Relaxed structures from a DFT study of the reaction SiH4(g) → SiH3* + H* (dissociative adsorption; SiH3 goes to the Si atom and H to the Ga atom) at the two atoms of one dimer (bare Si and bare Ga) on clean Si(001)-2×1

They can include metastable forms and reference structures, such as a clean host or a free molecule. Learned potentials proposed many of the starting structures, and made any amorphous part.

A slab (GaH36Si112, net moment 1 μB), relaxed in r2SCAN+rVV10 with the first 64 atoms held:
149
Lattice="15.3748 0 0 0 15.3748 0 0 0 25" pbc="T T F"
H 1.922 0.789 6
H 5.766 0.789 6
H 9.609 0.789 6
H 13.453 0.789 6
H 1.922 3.055 6
H 5.766 3.055 6
H 9.609 3.055 6
H 13.453 3.055 6
H 1.922 4.633 6
H 5.766 4.633 6
H 9.609 4.633 6
H 13.453 4.633 6
H 1.922 6.899 6
H 5.766 6.899 6
H 9.609 6.899 6
H 13.453 6.899 6
H 1.922 8.476 6
H 5.766 8.476 6
H 9.609 8.476 6
H 13.453 8.476 6
H 1.922 10.742 6
H 5.766 10.742 6
H 9.609 10.742 6
H 13.453 10.742 6
H 1.922 12.32 6
H 5.766 12.32 6
H 9.609 12.32 6
H 13.453 12.32 6
H 1.922 14.586 6
H 5.766 14.586 6
H 9.609 14.586 6
H 13.453 14.586 6
Si 1.922 1.922 6.968
Si 5.766 1.922 6.968
Si 9.609 1.922 6.968
Si 13.453 1.922 6.968
Si 1.922 5.766 6.968
Si 5.766 5.766 6.968
Si 9.609 5.766 6.968
Si 13.453 5.766 6.968
Si 1.922 9.609 6.968
Si 5.766 9.609 6.968
Si 9.609 9.609 6.968
Si 13.453 9.609 6.968
Si 1.922 13.453 6.968
Si 5.766 13.453 6.968
Si 9.609 13.453 6.968
Si 13.453 13.453 6.968
Si 0 1.922 8.327
Si 3.844 1.922 8.327
Si 7.687 1.922 8.327
Si 11.531 1.922 8.327
Si 0 5.766 8.327
Si 3.844 5.766 8.327
Si 7.687 5.766 8.327
Si 11.531 5.766 8.327
Si 0 9.609 8.327
Si 3.844 9.609 8.327
Si 7.687 9.609 8.327
Si 11.531 9.609 8.327
Si 0 13.453 8.327
Si 3.844 13.453 8.327
Si 7.687 13.453 8.327
Si 11.531 13.453 8.327
Si 3.904 -0.001 9.682
Si 7.671 -0.001 9.688
Si 11.598 0 9.681
Si 15.36 0.002 9.684
Si 3.862 3.841 9.68
Si 7.634 3.846 9.691
Si 11.544 3.844 9.69
Si 15.323 3.838 9.674
Si 3.902 7.688 9.682
Si 7.665 7.688 9.691
Si 11.577 7.687 9.69
Si 15.353 7.685 9.683
Si 3.861 11.534 9.679
Si 7.634 11.529 9.689
Si 11.544 11.531 9.688
Si 15.318 11.537 9.668
Si 1.949 0.001 10.943
Si 1.898 3.842 10.94
Si 1.945 7.688 10.94
Si 1.891 11.535 10.93
Si 9.645 15.372 10.94
Si 9.584 3.856 10.973
Si 9.625 7.687 10.967
Si 9.585 11.517 10.969
Si 13.485 0.002 11.14
Si 5.735 3.839 11.134
Si 13.44 3.826 11.12
Si 5.782 7.69 11.144
Si 13.472 7.685 11.135
Si 5.736 11.536 11.13
Si 13.439 11.549 11.116
Si 5.789 15.373 11.141
Si 1.924 1.923 12.271
Si 9.613 1.914 12.278
Si 1.925 5.764 12.264
Si 9.582 5.782 12.319
Si 1.916 9.613 12.251
Si 9.584 9.595 12.317
Si 1.915 13.453 12.258
Si 9.614 13.453 12.279
Si 5.758 1.918 12.546
Si 13.488 5.739 12.514
Si 5.751 5.754 12.538
Si 5.749 9.627 12.539
Si 13.497 9.633 12.505
Si 5.755 13.451 12.547
Si 13.466 13.457 12.546
Si 13.458 1.92 12.553
Si 3.738 1.812 13.81
Si 11.434 1.782 13.819
Si 0.112 2.025 13.807
Si 7.782 2.015 13.802
Si 0.117 5.651 13.798
Si 7.75 5.704 13.815
Si 11.495 5.715 13.788
Si 3.735 5.873 13.799
Si 3.709 9.522 13.765
Si 0.118 9.74 13.794
Si 7.753 9.679 13.814
Si 11.507 9.653 13.778
Si 0.112 13.332 13.804
Si 7.784 13.36 13.802
Si 3.71 13.543 13.776
Si 11.446 13.6 13.811
Si 8.679 0.001 14.544
Si 2.853 3.844 14.541
Si 10.488 3.771 14.512
Si 0.982 7.699 14.512
Si 10.524 11.604 14.498
Si 0.992 15.363 14.527
Ga 10.546 7.689 14.713
Si 2.897 11.531 14.686
Si 8.17 7.692 14.989
Si 8.277 3.848 15.227
Si 3.204 7.708 15.227
Si 8.317 11.529 15.222
Si 3.215 15.355 15.244
Si 10.907 -0.002 15.29
Si 0.629 3.841 15.265
Si 0.581 11.532 15.315
H 5.571 10.276 16.291
H 5.566 12.764 16.284
H 3.5 11.52 16.393
Si 4.997 11.521 16.832
H 4.92 11.527 18.31

A slab (GaH36Si112, net moment 1 μB), relaxed in r2SCAN+rVV10 with the first 64 atoms held:
149
Lattice="15.3748 0 0 0 15.3748 0 0 0 25" pbc="T T F"
H 1.922 0.789 6
H 5.766 0.789 6
H 9.609 0.789 6
H 13.453 0.789 6
H 1.922 3.055 6
H 5.766 3.055 6
H 9.609 3.055 6
H 13.453 3.055 6
H 1.922 4.633 6
H 5.766 4.633 6
H 9.609 4.633 6
H 13.453 4.633 6
H 1.922 6.899 6
H 5.766 6.899 6
H 9.609 6.899 6
H 13.453 6.899 6
H 1.922 8.476 6
H 5.766 8.476 6
H 9.609 8.476 6
H 13.453 8.476 6
H 1.922 10.742 6
H 5.766 10.742 6
H 9.609 10.742 6
H 13.453 10.742 6
H 1.922 12.32 6
H 5.766 12.32 6
H 9.609 12.32 6
H 13.453 12.32 6
H 1.922 14.586 6
H 5.766 14.586 6
H 9.609 14.586 6
H 13.453 14.586 6
Si 1.922 1.922 6.968
Si 5.766 1.922 6.968
Si 9.609 1.922 6.968
Si 13.453 1.922 6.968
Si 1.922 5.766 6.968
Si 5.766 5.766 6.968
Si 9.609 5.766 6.968
Si 13.453 5.766 6.968
Si 1.922 9.609 6.968
Si 5.766 9.609 6.968
Si 9.609 9.609 6.968
Si 13.453 9.609 6.968
Si 1.922 13.453 6.968
Si 5.766 13.453 6.968
Si 9.609 13.453 6.968
Si 13.453 13.453 6.968
Si 0 1.922 8.327
Si 3.844 1.922 8.327
Si 7.687 1.922 8.327
Si 11.531 1.922 8.327
Si 0 5.766 8.327
Si 3.844 5.766 8.327
Si 7.687 5.766 8.327
Si 11.531 5.766 8.327
Si 0 9.609 8.327
Si 3.844 9.609 8.327
Si 7.687 9.609 8.327
Si 11.531 9.609 8.327
Si 0 13.453 8.327
Si 3.844 13.453 8.327
Si 7.687 13.453 8.327
Si 11.531 13.453 8.327
Si 3.906 0 9.68
Si 7.674 0 9.685
Si 11.599 0 9.681
Si 15.359 0 9.687
Si 3.861 3.841 9.68
Si 7.633 3.845 9.689
Si 11.542 3.844 9.689
Si 15.317 3.838 9.673
Si 3.906 7.688 9.679
Si 7.668 7.688 9.687
Si 11.58 7.688 9.688
Si 15.353 7.688 9.687
Si 3.861 11.533 9.68
Si 7.635 11.529 9.689
Si 11.543 11.531 9.69
Si 15.317 11.536 9.674
Si 1.954 0 10.943
Si 9.646 0 10.937
Si 1.893 3.839 10.934
Si 1.951 7.688 10.937
Si 1.893 11.533 10.936
Si 9.582 3.856 10.97
Si 9.628 7.689 10.961
Si 9.583 11.516 10.972
Si 5.792 0.001 11.137
Si 13.483 0 11.145
Si 5.735 3.84 11.133
Si 13.435 3.827 11.122
Si 5.786 7.687 11.14
Si 13.47 7.689 11.139
Si 5.736 11.534 11.133
Si 13.435 11.548 11.123
Si 1.921 1.923 12.269
Si 9.61 1.916 12.276
Si 1.924 5.761 12.257
Si 9.577 5.782 12.304
Si 1.924 9.611 12.261
Si 9.583 9.593 12.313
Si 1.922 13.451 12.267
Si 9.61 13.459 12.275
Si 5.761 1.92 12.543
Si 13.476 5.742 12.515
Si 5.757 5.755 12.537
Si 5.76 9.619 12.537
Si 13.476 9.634 12.52
Si 5.762 13.456 12.542
Si 13.45 1.92 12.555
Si 13.451 13.455 12.557
Si 3.738 1.819 13.806
Si 11.427 1.781 13.822
Si 0.105 2.03 13.805
Si 7.784 2.014 13.803
Si 0.112 5.65 13.786
Si 7.76 5.707 13.811
Si 11.471 5.728 13.772
Si 3.736 5.868 13.792
Si 3.738 9.505 13.792
Si 11.477 9.646 13.787
Si 0.111 9.728 13.794
Si 7.761 9.667 13.814
Si 0.108 13.345 13.805
Si 7.784 13.359 13.801
Si 3.739 13.56 13.802
Si 11.425 13.594 13.82
Si 0.996 0.001 14.534
Si 8.675 -0.001 14.549
Si 2.849 3.846 14.54
Si 10.486 3.774 14.508
Si 0.987 7.689 14.512
Si 2.86 11.531 14.54
Si 10.485 11.6 14.513
Ga 10.592 7.686 14.827
Si 8.191 7.685 14.993
Si 8.276 3.849 15.226
Si 3.206 7.687 15.243
Si 8.274 11.526 15.229
Si 3.218 0.001 15.259
Si 10.901 -0.001 15.298
Si 0.62 3.848 15.265
Si 0.632 11.532 15.266
H 13.659 7.294 16.183
H 11.319 7.667 16.704
Si 12.603 7.011 17.182
H 12.34 5.563 17.308
H 12.91 7.639 18.486
